Relaxed structures: amorphous Fe70B16Nb8Cr6

A learned potential made each cell by melting and quenching, and DFT then relaxed it at 0 K.

A cell of the glass, with its volume free (16 B, 6 Cr, 70 Fe and 8 Nb atoms), relaxed in r2SCAN:
100
Lattice="10.44 0 0 0 10.44 0 0 0 10.44" pbc="T T T"
Fe 0.974 5.249 0.044
Nb 9.212 1.66 0.477
B 1.341 3.057 0.515
Fe 7.089 7.519 0.476
Fe 5.864 1.496 0.611
B 6.073 9.635 0.555
Fe 4.672 8.023 0.729
Fe 2.377 9.005 0.705
Fe 3.379 2.013 0.891
Fe 2.89 6.23 0.885
Fe 9.345 6.218 0.856
B 9.451 8.306 0.896
Nb 7.34 3.892 1.083
Fe 0.27 10.001 1.126
Fe 4.683 4.19 1.154
Fe 10.156 3.898 1.404
Fe 8.07 9.881 1.399
B 2.204 0.435 1.541
Fe 5.75 6.242 2.048
Fe 0.83 7.583 2.004
B 6.261 0.062 2.146
Fe 2.387 3.971 2.108
Fe 4.164 10.23 2.095
Fe 0.845 1.865 2.156
B 0.611 5.466 2.214
Fe 8.209 7.575 2.48
B 9.184 2.743 2.638
Fe 7.372 1.689 2.669
Fe 5.086 2.467 2.695
B 3.94 5.473 2.688
Cr 3.309 7.855 2.692
B 9.724 9.041 2.658
Fe 5.872 8.553 2.936
Fe 8.521 4.825 3.058
Fe 9.532 0.655 3.201
Fe 1.544 9.775 3.181
Fe 6.251 4.471 3.61
Nb 2.875 1.604 3.68
Fe 2.086 5.725 3.654
Fe 0.194 3.917 3.937
Fe 5.529 0.496 4.03
Nb 9.925 6.692 3.987
Fe 7.738 9.679 4.165
Fe 4.004 4.107 4.332
Fe 7.115 6.718 4.376
Fe 4.531 6.767 4.356
Fe 3.78 9.489 4.609
Fe 10.245 9.129 4.718
Nb 8.291 2.527 4.805
Fe 1.971 7.799 4.804
Fe 0.539 1.485 5.004
Fe 5.758 2.619 5.333
Fe 2.009 3.472 5.438
Fe 8.58 5.131 5.607
Fe 5.748 5.349 5.844
Fe 5.908 8.337 5.766
Fe 0.699 5.553 5.865
Fe 9.129 0.262 6.017
Fe 3.775 1.444 6.015
Fe 3.005 5.774 5.995
B 3.678 7.883 5.979
Fe 8.639 7.869 6.046
Fe 6.425 0.326 6.103
B 0.309 7.59 6.082
Cr 1.714 10.129 6.081
Fe 10.042 3.273 6.65
Cr 7.228 3.992 7.166
Nb 4.101 3.839 7.285
Fe 2.003 7.762 7.272
Fe 7.694 1.725 7.365
B 5.49 1.788 7.38
B 1.505 4.132 7.404
Fe 7.181 6.667 7.371
Nb 4.319 9.746 7.406
Fe 1.857 2.009 7.519
Fe 4.579 6.815 7.468
Fe 10.255 8.893 7.55
Fe 7.678 9.426 7.62
Nb 9.869 5.639 8.032
Cr 10.083 1.074 8.088
B 5.816 5.209 8.114
Cr 2.324 5.76 8.515
Fe 1.85 9.855 8.654
Fe 3.883 1.659 8.806
Fe 6.298 0.554 8.954
Fe 8.446 3.123 9.027
Fe 5.871 8.299 8.973
Fe 0.413 3.327 9.121
Fe 8.632 7.719 9.102
Fe 5.799 3.272 9.317
Fe 3.349 7.857 9.262
Fe 7.427 5.463 9.498
Fe 9.418 9.851 9.645
Fe 2.906 3.747 9.746
Fe 4.851 5.782 9.817
Cr 0.725 7.727 9.771
B 7.436 9.402 9.833
Fe 4.167 10.158 10.047
Fe 1.485 1.207 10.079
B 9.332 4.543 10.112

A cell of the glass, with its volume free (16 B, 6 Cr, 70 Fe and 8 Nb atoms), relaxed in r2SCAN:
100
Lattice="10.4511 0 0 0 10.4511 0 0 0 10.4511" pbc="T T T"
Fe 1.136 7.206 0.05
Fe 10.149 9.484 0.17
Cr 7.785 8.943 0.269
Nb 3.812 0.55 0.531
Fe 6.12 2.333 0.594
Fe 10.28 3.253 0.625
Fe 4.179 4.295 0.629
B 2.911 6.032 0.752
Fe 5.62 9.165 0.828
Fe 9.377 7.181 0.921
Fe 2.277 2.66 1.157
Fe 8.579 5.001 1.312
Fe 7.023 6.948 1.289
Cr 1.809 9.702 1.282
Fe 4.758 6.773 1.49
Fe 1.1 5.077 1.641
Fe 7.431 0.394 1.734
B 0.354 8.428 1.844
Fe 8.21 2.735 1.908
Fe 2.302 7.393 2.155
Nb 10.199 0.953 2.311
Fe 6.151 4.564 2.26
Fe 3.859 9.057 2.387
Cr 4.282 2.747 2.621
Fe 5.303 0.52 2.725
Fe 8.878 8.854 2.699
Fe 6.315 8.75 3.042
Fe 0.082 6.715 3.102
Nb 3.445 5.214 3.192
Fe 1.597 3.07 3.29
Fe 9.939 3.988 3.297
Fe 8.134 6.565 3.315
Nb 2.462 0.692 3.475
Fe 6.524 2.317 3.477
Fe 1.301 8.855 3.731
Fe 5.825 6.399 3.892
B 8.609 2.401 3.973
Fe 8.079 0.232 4.113
Fe 7.691 4.34 4.127
B 2.192 6.868 4.114
B 4.424 9.924 4.18
Fe 4.01 7.896 4.484
B 9.405 5.731 4.703
Fe 4.539 1.576 4.842
Fe 1.042 5.326 4.75
Fe 10.16 1.604 5.025
Fe 3.099 3.531 5.149
Fe 9.672 7.912 5.111
Fe 7.34 8.301 5.056
B 0.971 3.318 5.193
Nb 5.534 4.197 5.461
Fe 7.386 2.056 5.712
Fe 0.556 9.941 5.731
Fe 9.408 3.935 5.758
Fe 3.126 9.866 5.778
Fe 3.516 5.999 5.943
B 5.519 6.962 5.894
Cr 1.671 7.695 5.943
Fe 7.607 6.125 5.956
Nb 5.828 10.164 6.035
Fe 2.055 1.599 6.12
Fe 8.687 10.124 6.345
B 0.415 2.907 6.747
Fe 9.898 6.173 6.775
Fe 1.394 4.825 7.028
B 8.509 7.947 6.979
Fe 4.841 1.919 7.097
Fe 7.599 4.07 7.314
Fe 6.521 8.051 7.301
B 1.925 9.271 7.344
Fe 9.175 1.923 7.441
Fe 4.072 8.034 7.402
Fe 3.601 4.071 7.536
Fe 5.72 5.784 7.684
Fe 10.343 8.305 7.916
Fe 0.264 0.252 8.145
Fe 3.139 0.503 8.188
Cr 7.053 1.438 8.222
Fe 1.986 7.043 8.153
Fe 1.394 2.441 8.423
Fe 9.903 4.149 8.362
Cr 7.979 9.539 8.629
Fe 5.659 3.556 8.741
Fe 5.409 9.86 8.687
B 0.216 6.133 8.769
Nb 8.282 6.441 8.971
B 5.198 1.355 9.248
Fe 3.947 5.959 9.247
B 10.008 2.24 9.278
Fe 1.847 9.33 9.353
Fe 3.573 2.581 9.454
Fe 5.849 7.515 9.497
Nb 1.791 4.608 9.647
Fe 8.116 3.426 9.781
B 6.552 0.417 10.145
Fe 6.294 5.194 10.242
Fe 1.077 1.135 10.328
Fe 8.735 1.068 10.283
B 10.103 5.417 10.271
Fe 3.528 8.123 10.353

A cell of the glass, with its volume free (16 B, 6 Cr, 70 Fe and 8 Nb atoms), relaxed in r2SCAN:
100
Lattice="10.452 0 0 0 10.452 0 0 0 10.452" pbc="T T T"
B 6.93 6.855 0.023
Fe 8.556 8.11 0.022
Cr 1.965 0.512 0.429
Fe 1.596 8.442 0.496
Fe 5.787 0.698 0.659
Fe 10.219 1.872 0.674
Fe 3.757 2.187 0.793
Fe 2.629 5.827 0.774
B 2.321 3.687 0.993
Fe 10.41 6.599 1.026
Fe 7.699 2.275 1.054
Fe 9.157 4.349 1.064
Fe 5.568 3.345 1.236
B 10.126 8.667 1.188
Fe 6.243 8.294 1.325
Fe 5.425 5.757 1.388
Fe 3.893 7.783 1.555
Nb 8.224 10.106 1.613
B 7.22 4.311 1.804
Fe 7.817 6.322 1.882
B 3.82 0.629 1.993
Fe 0.739 4.262 2.247
Fe 0.338 10.286 2.224
Fe 2.551 9.56 2.434
Fe 2.048 1.935 2.6
Fe 3.486 4.149 2.593
B 9.703 5.791 2.81
B 3.911 6.134 2.769
Fe 5.278 9.848 2.825
Fe 9.538 1.873 2.886
B 6.903 2.89 2.907
Fe 9.678 7.93 3.048
Nb 1.653 6.672 3.051
Fe 4.956 2.06 3.161
Fe 8.615 4.056 3.405
Fe 5.954 4.681 3.434
Nb 5.723 7.191 3.733
Fe 7.139 0.935 3.803
Fe 7.533 8.795 3.909
B 1.962 4.529 3.963
Fe 3.434 8.058 4.122
Fe 3.405 0.326 4.22
Fe 0.393 3.281 4.341
Fe 9.388 10.123 4.25
Fe 8.097 6.258 4.354
Fe 1.166 8.92 4.451
Cr 1.035 0.886 4.617
B 4.757 3.576 4.675
Fe 3.755 5.448 4.812
Fe 10.447 5.675 4.794
Fe 2.887 2.813 4.881
Fe 6.772 3.121 5.071
Fe 9.058 1.759 5.324
Fe 5.267 9.336 5.292
Fe 5.17 1.263 5.501
Fe 8.866 4.058 5.837
B 4.449 7.264 5.811
Cr 9.764 8.01 5.755
Fe 6.06 5.482 5.966
Cr 1.819 4.673 6.106
Fe 2.167 7.115 6.192
Fe 6.877 7.802 6.158
Fe 2.958 9.339 6.325
Nb 7.7 10.187 6.345
Fe 0.652 2.429 6.432
Fe 2.753 1.208 6.771
Fe 8.604 6.268 6.815
B 0.292 6.186 6.893
Fe 0.181 10.192 6.854
Nb 4.661 3.298 7.054
Fe 7.214 2.003 7.194
B 9.208 2.439 7.316
Fe 4.02 5.838 7.438
Fe 7.374 4.302 7.699
Fe 10.218 4.263 7.737
Fe 4.783 8.179 7.668
Nb 5.224 0.271 7.982
Fe 2.308 3.409 8.024
Cr 0.452 7.9 8.238
Fe 8.553 8.673 8.186
Fe 1.747 5.677 8.311
Fe 6.791 6.657 8.351
B 5.556 4.91 8.596
Fe 2.195 9.891 8.583
Nb 0.564 1.59 8.713
Fe 3.518 1.531 9.067
Fe 2.909 7.629 9.106
Fe 7.984 0.648 9.294
Nb 9.267 6.025 9.291
Fe 6.006 2.599 9.354
Cr 8.683 3.071 9.363
Fe 6.498 8.971 9.472
Fe 3.893 4.24 9.808
Fe 4.943 6.765 9.81
B 1.176 6.606 9.938
Fe 10.188 9.887 9.898
B 2.052 2.665 10.099
Fe 0.792 4.305 10.081
Fe 6.905 4.779 10.178
Fe 4.109 9.559 10.414

A cell of the glass, with its volume free (16 B, 6 Cr, 70 Fe and 8 Nb atoms), relaxed in r2SCAN:
100
Lattice="10.4382 0 0 0 10.4382 0 0 0 10.4382" pbc="T T T"
B 0.513 9.174 0.125
Fe 2.078 5.07 0.156
Fe 7.54 3.78 0.481
Fe 5.592 7.173 0.525
Fe 9.997 4.561 0.577
Fe 2.695 7.613 0.625
B 7.353 1.761 0.672
Fe 8.948 8.557 0.784
Fe 1.129 2.707 1.146
Fe 2.239 9.829 1.358
B 9.604 6.525 1.494
Fe 0.116 0.253 1.64
Fe 3.32 1.525 1.633
Cr 4.539 9.204 1.598
Fe 8.272 0.389 1.767
Fe 4.805 3.374 1.811
Cr 3.836 5.833 1.806
Fe 5.769 0.917 1.92
Fe 6.446 5.335 1.919
Fe 0.477 8.201 2.098
Fe 9.342 2.521 2.163
Fe 1.158 5.863 2.277
Fe 6.821 9.108 2.281
Fe 8.013 7.186 2.565
Fe 7.057 2.881 2.679
B 0.356 3.849 2.679
Fe 2.579 3.909 2.78
Fe 8.968 5.011 2.939
Fe 2.718 7.941 3.038
Fe 5.349 7.254 3.22
Fe 3.592 0.104 3.488
B 9.732 0.86 3.48
Fe 9.163 9.216 3.494
B 3.277 2.173 3.64
B 5.655 10.19 3.678
Fe 1.171 2.033 3.764
B 6.954 5.968 3.794
Cr 5.083 4.586 3.927
Fe 7.604 0.808 4.026
Fe 5.246 1.985 4.234
Nb 1.194 9.768 4.274
Fe 3.086 5.931 4.353
Fe 0.396 7.056 4.413
Fe 9.369 2.925 4.452
Fe 0.866 4.584 4.465
Fe 7.344 4.181 4.736
Fe 4.282 8.719 4.847
Cr 7.057 8.726 4.841
Fe 8.491 6.623 5.026
B 2.327 7.731 5.048
Fe 3.119 3.495 5.313
Fe 9.641 0.754 5.52
Fe 3.044 1.087 5.577
Fe 6.025 6.616 5.618
Fe 5.639 0.122 5.685
B 5.609 3.491 5.803
Fe 9.519 8.809 5.917
Fe 9.475 4.805 6.164
Nb 7.364 2.137 6.341
Fe 1.57 5.836 6.322
B 4.858 1.999 6.377
Fe 4.485 5.058 6.399
Nb 0.849 2.889 6.527
B 10.035 6.884 6.614
Fe 1.261 8.257 6.687
Nb 3.707 7.314 6.891
Fe 0.984 0.161 7.011
Fe 7.109 4.844 7.088
Fe 5.861 8.671 7.249
Fe 7.978 7.226 7.344
Fe 3.511 9.917 7.265
Cr 8.015 10.01 7.41
Fe 3.174 1.975 7.853
Fe 5.46 0.682 8.022
Fe 9.636 1.546 7.958
Fe 5.242 3.331 7.988
Nb 2.941 4.628 8.2
Fe 0.085 5.622 8.357
Fe 5.584 6.151 8.384
Fe 10.04 8.206 8.441
Fe 8.852 3.89 8.573
Fe 2.113 6.891 8.782
Fe 7.48 1.905 8.92
Cr 2.06 9.081 8.999
Fe 0.789 3.373 9.119
B 6.792 4.259 9.075
B 6.572 7.807 9.072
B 8.146 8.441 9.186
Fe 4.481 8.434 9.27
Fe 9.3 10.276 9.611
Nb 1.319 0.913 9.732
B 3.877 6.327 9.826
Fe 3.933 0.334 9.93
Nb 7.998 6.206 10.102
Nb 6.643 9.924 10.12
Fe 5.491 2.169 10.201
Fe 3.168 2.906 10.165
Fe 5.157 4.735 10.259
Fe 9.426 2.106 10.351
Fe 0.408 6.949 10.393
